Relaxed structures from a DFT study of these cases:
- PH3 adsorbed on Ge(100)-(2×1), with one H on each dimer atom
- the reaction PH3 → PH2* + H* on Ge(100)-(2×1), with one H on each dimer atom
- the reaction Ge-H* + PH3 → Ge-PH2* + H2 on Ge(100)-(2×1), with one H on each dimer atom

They can include metastable forms and reference structures, such as a clean host or a free molecule. Learned potentials proposed many of the starting structures, and made any amorphous part.

A slab (Ge56H27P), relaxed in r2SCAN+rVV10 with the first 32 atoms held:
84
Lattice="11.3135 0 0 0 11.3135 0 0 0 27.5" pbc="T T F"
H 3.677 0.848 6.007
H 9.331 0.846 6
H 4.808 1.98 6.007
H 10.467 1.982 6
H 0.846 3.674 6
H 6.505 3.677 6.007
H 1.982 4.811 6
H 7.637 4.808 6.007
H 3.674 6.503 6
H 9.334 6.505 6.007
H 4.811 7.639 6
H 10.465 7.637 6.007
H 0.848 9.334 6.007
H 6.503 9.331 6
H 1.98 10.465 6.007
H 7.639 10.467 6
Ge 2.828 0 6.937
Ge 8.485 0 6.937
Ge 0 2.828 6.937
Ge 5.657 2.828 6.937
Ge 2.828 5.657 6.937
Ge 8.485 5.657 6.937
Ge 0 8.485 6.937
Ge 5.657 8.485 6.937
Ge 1.414 1.414 8.352
Ge 7.071 1.414 8.352
Ge 4.243 4.243 8.352
Ge 9.899 4.243 8.352
Ge 1.414 7.071 8.352
Ge 7.071 7.071 8.352
Ge 4.243 9.899 8.352
Ge 9.899 9.899 8.352
Ge 11.292 0.021 9.757
Ge 8.507 2.807 9.757
Ge 2.806 2.852 9.759
Ge 0.023 5.635 9.759
Ge 5.633 5.679 9.758
Ge 2.85 8.461 9.758
Ge 8.464 8.507 9.758
Ge 5.678 11.292 9.758
Ge 4.244 1.418 11.084
Ge 7.069 4.241 11.083
Ge 9.903 7.073 11.084
Ge 1.413 9.896 11.083
Ge 9.902 1.417 11.251
Ge 1.418 4.247 11.257
Ge 4.236 7.064 11.255
Ge 7.071 9.899 11.251
Ge 2.828 0 12.439
Ge 8.485 5.656 12.439
Ge 5.652 2.834 12.452
Ge 0.006 8.481 12.452
Ge 8.488 0.002 12.706
Ge 0.003 2.832 12.713
Ge 2.826 5.655 12.733
Ge 5.652 8.48 12.703
Ge 1.498 1.331 13.999
Ge 6.993 1.496 13.995
Ge 4.324 4.159 14.026
Ge 9.817 4.327 14
Ge 7.148 6.988 13.99
Ge 1.331 7.153 14.026
Ge 9.982 9.822 13.995
Ge 4.159 9.976 13.991
Ge 5.139 0.514 15.248
Ge 8.999 7.968 15.247
Ge 3.374 2.271 15.259
Ge 7.958 3.357 15.257
Ge 6.199 5.127 15.263
Ge 10.757 6.203 15.26
Ge 2.298 9.028 15.264
Ge 0.529 10.786 15.258
H 5.513 0.134 16.692
H 3.009 2.594 16.719
H 8.338 2.98 16.7
H 5.854 5.517 16.71
H 11.079 5.838 16.72
H 8.619 8.342 16.691
H 2.689 8.684 16.711
H 0.15 11.166 16.701
P 2.581 5.411 17.382
H 1.661 4.496 17.955
H 3.644 5.013 18.235
H 2.179 6.481 18.223

A slab (Ge56H27P), relaxed in r2SCAN+rVV10 with the first 32 atoms held:
84
Lattice="11.3135 0 0 0 11.3135 0 0 0 27.5" pbc="T T F"
H 3.677 0.848 6.007
H 9.331 0.846 6
H 4.808 1.98 6.007
H 10.467 1.982 6
H 0.846 3.674 6
H 6.505 3.677 6.007
H 1.982 4.811 6
H 7.637 4.808 6.007
H 3.674 6.503 6
H 9.334 6.505 6.007
H 4.811 7.639 6
H 10.465 7.637 6.007
H 0.848 9.334 6.007
H 6.503 9.331 6
H 1.98 10.465 6.007
H 7.639 10.467 6
Ge 2.828 0 6.937
Ge 8.485 0 6.937
Ge 0 2.828 6.937
Ge 5.657 2.828 6.937
Ge 2.828 5.657 6.937
Ge 8.485 5.657 6.937
Ge 0 8.485 6.937
Ge 5.657 8.485 6.937
Ge 1.414 1.414 8.352
Ge 7.071 1.414 8.352
Ge 4.243 4.243 8.352
Ge 9.899 4.243 8.352
Ge 1.414 7.071 8.352
Ge 7.071 7.071 8.352
Ge 4.243 9.899 8.352
Ge 9.899 9.899 8.352
Ge 11.291 0.022 9.757
Ge 2.807 2.849 9.757
Ge 8.507 2.807 9.757
Ge 0.021 5.635 9.758
Ge 5.635 5.681 9.758
Ge 2.852 8.464 9.758
Ge 8.461 8.507 9.759
Ge 5.679 11.29 9.759
Ge 4.241 1.41 11.083
Ge 7.072 4.245 11.083
Ge 9.896 7.069 11.084
Ge 1.417 9.901 11.082
Ge 9.897 1.412 11.251
Ge 1.415 4.243 11.251
Ge 4.249 7.078 11.256
Ge 7.067 9.896 11.257
Ge 5.657 2.827 12.439
Ge 0 8.485 12.438
Ge 8.479 5.661 12.451
Ge 2.832 11.308 12.451
Ge 11.311 2.826 12.706
Ge 2.833 5.661 12.703
Ge 5.658 8.487 12.732
Ge 8.482 11.31 12.712
Ge 1.492 1.332 13.994
Ge 6.986 1.497 13.999
Ge 4.326 4.165 13.989
Ge 9.818 4.321 13.993
Ge 7.154 6.99 14.025
Ge 1.337 7.155 13.99
Ge 9.983 9.816 13.997
Ge 4.16 9.983 14.024
Ge 3.346 2.314 15.247
Ge 10.799 6.176 15.247
Ge 5.111 0.555 15.259
Ge 7.957 3.355 15.255
Ge 6.187 5.114 15.261
Ge 9.042 7.941 15.257
Ge 2.285 9.017 15.262
Ge 0.526 10.785 15.256
H 5.475 0.23 16.718
H 2.971 2.694 16.69
H 8.336 2.976 16.698
H 5.795 5.457 16.708
H 11.18 5.801 16.691
H 8.721 8.313 16.715
H 2.632 8.626 16.708
H 0.146 11.163 16.699
P 5.916 8.708 17.383
H 6.789 9.652 17.98
H 6.369 7.639 18.2
H 4.833 9.032 18.241

A slab (Ge56H27P), relaxed in r2SCAN+rVV10 with the first 32 atoms held:
84
Lattice="11.3135 0 0 0 11.3135 0 0 0 27.5" pbc="T T F"
H 3.677 0.848 6.007
H 9.331 0.846 6
H 4.808 1.98 6.007
H 10.467 1.982 6
H 0.846 3.674 6
H 6.505 3.677 6.007
H 1.982 4.811 6
H 7.637 4.808 6.007
H 3.674 6.503 6
H 9.334 6.505 6.007
H 4.811 7.639 6
H 10.465 7.637 6.007
H 0.848 9.334 6.007
H 6.503 9.331 6
H 1.98 10.465 6.007
H 7.639 10.467 6
Ge 2.828 0 6.937
Ge 8.485 0 6.937
Ge 0 2.828 6.937
Ge 5.657 2.828 6.937
Ge 2.828 5.657 6.937
Ge 8.485 5.657 6.937
Ge 0 8.485 6.937
Ge 5.657 8.485 6.937
Ge 1.414 1.414 8.352
Ge 7.071 1.414 8.352
Ge 4.243 4.243 8.352
Ge 9.899 4.243 8.352
Ge 1.414 7.071 8.352
Ge 7.071 7.071 8.352
Ge 4.243 9.899 8.352
Ge 9.899 9.899 8.352
Ge 11.292 0.023 9.758
Ge 8.509 2.807 9.758
Ge 2.804 2.852 9.759
Ge 0.021 5.633 9.759
Ge 5.637 5.679 9.758
Ge 2.85 8.463 9.758
Ge 8.465 8.505 9.759
Ge 5.677 11.292 9.758
Ge 4.239 1.414 11.085
Ge 7.075 4.244 11.087
Ge 9.896 7.067 11.086
Ge 1.415 9.901 11.085
Ge 9.904 1.42 11.257
Ge 1.408 4.238 11.258
Ge 4.244 7.071 11.251
Ge 7.072 9.898 11.251
Ge 5.655 2.83 12.442
Ge 11.312 8.487 12.441
Ge 2.824 0.005 12.452
Ge 8.495 5.648 12.459
Ge 8.488 0.003 12.709
Ge 11.312 2.828 12.733
Ge 2.826 5.654 12.709
Ge 5.659 8.483 12.71
Ge 1.496 1.332 14.025
Ge 6.988 1.496 13.994
Ge 4.321 4.159 14.003
Ge 9.819 4.321 14.036
Ge 7.154 6.99 14.002
Ge 1.331 7.154 13.994
Ge 9.985 9.819 13.999
Ge 4.165 9.979 13.999
Ge 5.134 0.525 15.258
Ge 3.373 2.291 15.269
Ge 7.935 3.357 15.268
Ge 6.18 5.13 15.261
Ge 10.782 6.208 15.265
Ge 9.011 7.964 15.258
Ge 2.304 9.009 15.255
Ge 0.537 10.769 15.265
H 5.514 0.15 16.701
H 3.036 2.666 16.721
H 8.257 2.96 16.719
H 5.805 5.503 16.706
H 11.175 5.889 16.718
H 8.634 8.34 16.703
H 2.673 8.632 16.701
H 0.163 11.108 16.718
P 11.205 2.968 17.484
H 10.306 3.823 18.171
H 10.878 1.841 18.283
H 0.996 3.332 18.299

A slab (Ge56H27P), relaxed in r2SCAN+rVV10 with the first 32 atoms held:
84
Lattice="11.3135 0 0 0 11.3135 0 0 0 27.5" pbc="T T F"
H 3.677 0.848 6.007
H 9.331 0.846 6
H 4.808 1.98 6.007
H 10.467 1.982 6
H 0.846 3.674 6
H 6.505 3.677 6.007
H 1.982 4.811 6
H 7.637 4.808 6.007
H 3.674 6.503 6
H 9.334 6.505 6.007
H 4.811 7.639 6
H 10.465 7.637 6.007
H 0.848 9.334 6.007
H 6.503 9.331 6
H 1.98 10.465 6.007
H 7.639 10.467 6
Ge 2.828 0 6.937
Ge 8.485 0 6.937
Ge 0 2.828 6.937
Ge 5.657 2.828 6.937
Ge 2.828 5.657 6.937
Ge 8.485 5.657 6.937
Ge 0 8.485 6.937
Ge 5.657 8.485 6.937
Ge 1.414 1.414 8.352
Ge 7.071 1.414 8.352
Ge 4.243 4.243 8.352
Ge 9.899 4.243 8.352
Ge 1.414 7.071 8.352
Ge 7.071 7.071 8.352
Ge 4.243 9.899 8.352
Ge 9.899 9.899 8.352
Ge 11.291 0.021 9.758
Ge 8.506 2.807 9.758
Ge 2.807 2.852 9.758
Ge 0.024 5.635 9.758
Ge 5.633 5.679 9.759
Ge 2.85 8.461 9.758
Ge 8.463 8.507 9.757
Ge 5.678 11.292 9.757
Ge 4.244 1.417 11.083
Ge 7.067 4.241 11.084
Ge 9.902 7.072 11.082
Ge 1.413 9.896 11.083
Ge 9.899 1.415 11.251
Ge 1.42 4.249 11.255
Ge 4.238 7.067 11.257
Ge 7.068 9.898 11.251
Ge 2.829 -0.001 12.437
Ge 8.486 5.657 12.438
Ge 0.004 8.48 12.45
Ge 5.65 2.834 12.452
Ge 8.483 -0.001 12.706
Ge 0.004 2.833 12.704
Ge 2.829 5.658 12.731
Ge 5.653 8.482 12.71
Ge 1.498 1.335 13.988
Ge 6.988 1.493 13.994
Ge 4.324 4.162 14.027
Ge 9.822 4.327 13.992
Ge 7.154 6.987 13.995
Ge 1.332 7.154 14.022
Ge 9.977 9.819 13.993
Ge 4.158 9.982 13.998
Ge 7.969 3.349 15.248
Ge 0.519 10.798 15.247
Ge 5.128 0.526 15.256
Ge 3.358 2.284 15.262
Ge 6.212 5.116 15.258
Ge 10.771 6.191 15.262
Ge 9.011 7.958 15.254
Ge 2.284 9.038 15.257
H 5.506 0.144 16.698
H 2.962 2.622 16.709
H 8.348 2.975 16.692
H 5.894 5.494 16.714
H 11.12 5.809 16.71
H 8.629 8.336 16.697
H 2.65 8.704 16.713
H 0.145 11.179 16.69
P 3.103 5.792 17.41
H 3.95 6.778 17.977
H 3.65 4.743 18.194
H 2.044 6.049 18.32

A slab (Ge56H27P), relaxed in r2SCAN+rVV10 with the first 32 atoms held:
84
Lattice="11.3135 0 0 0 11.3135 0 0 0 27.5" pbc="T T F"
H 3.677 0.848 6.007
H 9.331 0.846 6
H 4.808 1.98 6.007
H 10.467 1.982 6
H 0.846 3.674 6
H 6.505 3.677 6.007
H 1.982 4.811 6
H 7.637 4.808 6.007
H 3.674 6.503 6
H 9.334 6.505 6.007
H 4.811 7.639 6
H 10.465 7.637 6.007
H 0.848 9.334 6.007
H 6.503 9.331 6
H 1.98 10.465 6.007
H 7.639 10.467 6
Ge 2.828 0 6.937
Ge 8.485 0 6.937
Ge 0 2.828 6.937
Ge 5.657 2.828 6.937
Ge 2.828 5.657 6.937
Ge 8.485 5.657 6.937
Ge 0 8.485 6.937
Ge 5.657 8.485 6.937
Ge 1.414 1.414 8.352
Ge 7.071 1.414 8.352
Ge 4.243 4.243 8.352
Ge 9.899 4.243 8.352
Ge 1.414 7.071 8.352
Ge 7.071 7.071 8.352
Ge 4.243 9.899 8.352
Ge 9.899 9.899 8.352
Ge 11.292 0.021 9.758
Ge 8.507 2.806 9.757
Ge 2.806 2.853 9.759
Ge 0.022 5.634 9.759
Ge 5.634 5.679 9.758
Ge 2.85 8.461 9.758
Ge 8.465 8.506 9.759
Ge 5.678 11.292 9.758
Ge 4.243 1.416 11.086
Ge 7.071 4.242 11.085
Ge 9.9 7.071 11.085
Ge 1.413 9.896 11.085
Ge 9.901 1.417 11.253
Ge 1.414 4.243 11.257
Ge 4.241 7.07 11.255
Ge 7.072 9.899 11.253
Ge 2.828 0.001 12.444
Ge 8.488 5.655 12.446
Ge 5.657 2.831 12.451
Ge 0 8.484 12.451
Ge 8.487 0.002 12.712
Ge 0 2.829 12.718
Ge 2.827 5.656 12.723
Ge 5.656 8.483 12.71
Ge 1.498 1.332 14.006
Ge 6.993 1.497 14.003
Ge 4.324 4.158 14.017
Ge 9.815 4.325 14.009
Ge 7.152 6.989 13.999
Ge 1.328 7.153 14.016
Ge 9.983 9.82 14.003
Ge 4.162 9.979 13.999
Ge 5.134 0.521 15.26
Ge 3.369 2.282 15.268
Ge 7.955 3.358 15.269
Ge 6.193 5.127 15.267
Ge 10.765 6.198 15.267
Ge 9.005 7.964 15.258
Ge 2.299 9.023 15.265
Ge 0.53 10.785 15.264
H 2.62 5.455 16.539
H 5.508 0.143 16.703
H 3 2.638 16.718
H 8.327 2.982 16.713
H 5.829 5.512 16.71
H 11.114 5.831 16.72
H 8.622 8.337 16.701
H 2.681 8.661 16.709
H 0.152 11.162 16.708
P 2.378 5.209 17.919
H 3.764 5.14 18.225
H 2.299 6.594 18.224

A slab (Ge56H27P), relaxed in r2SCAN+rVV10 with the first 32 atoms held:
84
Lattice="11.3135 0 0 0 11.3135 0 0 0 27.5" pbc="T T F"
H 3.677 0.848 6.007
H 9.331 0.846 6
H 4.808 1.98 6.007
H 10.467 1.982 6
H 0.846 3.674 6
H 6.505 3.677 6.007
H 1.982 4.811 6
H 7.637 4.808 6.007
H 3.674 6.503 6
H 9.334 6.505 6.007
H 4.811 7.639 6
H 10.465 7.637 6.007
H 0.848 9.334 6.007
H 6.503 9.331 6
H 1.98 10.465 6.007
H 7.639 10.467 6
Ge 2.828 0 6.937
Ge 8.485 0 6.937
Ge 0 2.828 6.937
Ge 5.657 2.828 6.937
Ge 2.828 5.657 6.937
Ge 8.485 5.657 6.937
Ge 0 8.485 6.937
Ge 5.657 8.485 6.937
Ge 1.414 1.414 8.352
Ge 7.071 1.414 8.352
Ge 4.243 4.243 8.352
Ge 9.899 4.243 8.352
Ge 1.414 7.071 8.352
Ge 7.071 7.071 8.352
Ge 4.243 9.899 8.352
Ge 9.899 9.899 8.352
Ge 11.29 0.022 9.758
Ge 8.507 2.806 9.758
Ge 2.806 2.85 9.757
Ge 0.022 5.635 9.758
Ge 5.635 5.678 9.758
Ge 2.85 8.463 9.758
Ge 8.463 8.508 9.758
Ge 5.68 11.291 9.758
Ge 4.243 1.414 11.082
Ge 7.07 4.241 11.084
Ge 9.899 7.072 11.083
Ge 1.413 9.899 11.083
Ge 9.898 1.413 11.255
Ge 1.413 4.241 11.252
Ge 4.243 7.071 11.253
Ge 7.074 9.902 11.255
Ge 2.828 0 12.442
Ge 5.657 2.826 12.446
Ge 8.485 5.657 12.442
Ge -0.001 8.485 12.446
Ge 8.487 0.001 12.721
Ge 11.312 2.827 12.714
Ge 2.827 5.655 12.71
Ge 5.659 8.487 12.709
Ge 1.497 1.33 14.002
Ge 6.987 1.499 14.011
Ge 4.321 4.159 13.999
Ge 9.815 4.326 14.001
Ge 7.154 6.991 13.996
Ge 1.332 7.15 13.999
Ge 9.985 9.816 14.011
Ge 4.162 9.982 13.996
Ge 5.119 0.531 15.261
Ge 3.357 2.298 15.26
Ge 7.946 3.374 15.26
Ge 6.18 5.134 15.254
Ge 10.784 6.185 15.26
Ge 9.017 7.948 15.261
Ge 2.306 9.009 15.254
Ge 0.545 10.774 15.261
H 8.629 0.104 16.573
H 5.487 0.146 16.704
H 2.979 2.675 16.703
H 8.321 3.017 16.708
H 5.804 5.51 16.697
H 11.161 5.807 16.703
H 8.632 8.316 16.704
H 2.683 8.633 16.698
H 0.191 11.149 16.71
P 8.922 0.454 17.92
H 7.55 0.561 18.267
H 9.003 10.411 18.332

A slab (Ge56H25P), relaxed in r2SCAN+rVV10 with the first 32 atoms held:
82
Lattice="11.3135 0 0 0 11.3135 0 0 0 27.5" pbc="T T F"
H 3.677 0.848 6.007
H 9.331 0.846 6
H 4.808 1.98 6.007
H 10.467 1.982 6
H 0.846 3.674 6
H 6.505 3.677 6.007
H 1.982 4.811 6
H 7.637 4.808 6.007
H 3.674 6.503 6
H 9.334 6.505 6.007
H 4.811 7.639 6
H 10.465 7.637 6.007
H 0.848 9.334 6.007
H 6.503 9.331 6
H 1.98 10.465 6.007
H 7.639 10.467 6
Ge 2.828 0 6.937
Ge 8.485 0 6.937
Ge 0 2.828 6.937
Ge 5.657 2.828 6.937
Ge 2.828 5.657 6.937
Ge 8.485 5.657 6.937
Ge 0 8.485 6.937
Ge 5.657 8.485 6.937
Ge 1.414 1.414 8.352
Ge 7.071 1.414 8.352
Ge 4.243 4.243 8.352
Ge 9.899 4.243 8.352
Ge 1.414 7.071 8.352
Ge 7.071 7.071 8.352
Ge 4.243 9.899 8.352
Ge 9.899 9.899 8.352
Ge 11.291 0.022 9.758
Ge 8.507 2.807 9.757
Ge 2.806 2.851 9.758
Ge 0.022 5.635 9.758
Ge 5.635 5.679 9.758
Ge 2.851 8.462 9.757
Ge 8.463 8.507 9.759
Ge 5.679 11.291 9.758
Ge 4.243 1.414 11.082
Ge 7.072 4.243 11.082
Ge 9.899 7.071 11.084
Ge 1.415 9.898 11.082
Ge 9.898 1.414 11.252
Ge 1.414 4.244 11.254
Ge 4.243 7.072 11.254
Ge 7.07 9.899 11.255
Ge 5.659 2.827 12.443
Ge 8.484 5.657 12.445
Ge 0.001 8.485 12.445
Ge 2.829 11.312 12.443
Ge 8.485 0.001 12.714
Ge 11.31 2.83 12.711
Ge 2.829 5.658 12.713
Ge 5.656 8.486 12.716
Ge 1.494 1.331 13.994
Ge 6.989 1.498 14.004
Ge 4.327 4.159 13.997
Ge 9.815 4.326 14.004
Ge 7.152 6.987 14.003
Ge 1.332 7.154 14.004
Ge 9.982 9.817 14.003
Ge 4.159 9.984 14.005
Ge 5.121 0.538 15.261
Ge 3.349 2.305 15.269
Ge 7.953 3.361 15.264
Ge 6.186 5.125 15.264
Ge 10.781 6.19 15.262
Ge 9.015 7.955 15.261
Ge 2.296 9.019 15.264
Ge 0.531 10.785 15.261
H 5.494 0.168 16.708
H 8.33 2.981 16.706
H 5.808 5.505 16.705
H 11.156 5.813 16.706
H 8.639 8.331 16.705
H 2.672 8.641 16.707
H 0.153 11.165 16.703
H 1.78 3.717 17.132
P 2.911 2.925 17.479
H 2.114 1.777 17.743

A slab (Ge56H25P), relaxed in r2SCAN+rVV10 with the first 32 atoms held:
82
Lattice="11.3135 0 0 0 11.3135 0 0 0 27.5" pbc="T T F"
H 3.677 0.848 6.007
H 9.331 0.846 6
H 4.808 1.98 6.007
H 10.467 1.982 6
H 0.846 3.674 6
H 6.505 3.677 6.007
H 1.982 4.811 6
H 7.637 4.808 6.007
H 3.674 6.503 6
H 9.334 6.505 6.007
H 4.811 7.639 6
H 10.465 7.637 6.007
H 0.848 9.334 6.007
H 6.503 9.331 6
H 1.98 10.465 6.007
H 7.639 10.467 6
Ge 2.828 0 6.937
Ge 8.485 0 6.937
Ge 0 2.828 6.937
Ge 5.657 2.828 6.937
Ge 2.828 5.657 6.937
Ge 8.485 5.657 6.937
Ge 0 8.485 6.937
Ge 5.657 8.485 6.937
Ge 1.414 1.414 8.352
Ge 7.071 1.414 8.352
Ge 4.243 4.243 8.352
Ge 9.899 4.243 8.352
Ge 1.414 7.071 8.352
Ge 7.071 7.071 8.352
Ge 4.243 9.899 8.352
Ge 9.899 9.899 8.352
Ge 11.292 0.022 9.759
Ge 8.507 2.807 9.757
Ge 2.806 2.851 9.758
Ge 0.021 5.635 9.758
Ge 5.635 5.679 9.759
Ge 2.85 8.463 9.757
Ge 8.463 8.507 9.759
Ge 5.679 11.291 9.758
Ge 4.243 1.414 11.083
Ge 7.071 4.242 11.085
Ge 9.899 7.071 11.085
Ge 1.414 9.898 11.084
Ge 9.898 1.415 11.252
Ge 1.413 4.244 11.254
Ge 4.242 7.072 11.253
Ge 7.071 9.899 11.255
Ge 5.658 2.825 12.446
Ge 8.486 5.656 12.447
Ge 0.001 8.484 12.447
Ge 2.831 11.312 12.445
Ge 8.486 0.001 12.714
Ge 11.309 2.831 12.712
Ge 2.826 5.661 12.713
Ge 5.656 8.484 12.714
Ge 1.495 1.334 13.993
Ge 6.99 1.496 14.006
Ge 4.323 4.161 13.995
Ge 9.817 4.327 14.008
Ge 7.154 6.989 14.003
Ge 1.33 7.154 14.008
Ge 9.983 9.817 14.003
Ge 4.161 9.98 14.006
Ge 5.125 0.531 15.263
Ge 3.352 2.304 15.266
Ge 7.952 3.361 15.264
Ge 6.185 5.126 15.26
Ge 10.782 6.188 15.27
Ge 9.017 7.954 15.262
Ge 2.296 9.019 15.265
Ge 0.533 10.786 15.259
H 5.489 0.165 16.713
H 8.327 2.985 16.708
H 5.805 5.504 16.703
H 11.157 5.814 16.713
H 8.636 8.335 16.704
H 2.673 8.645 16.71
H 0.153 11.165 16.702
P 2.629 3.012 17.37
H 2.452 1.694 17.873
H 3.941 3.125 17.908
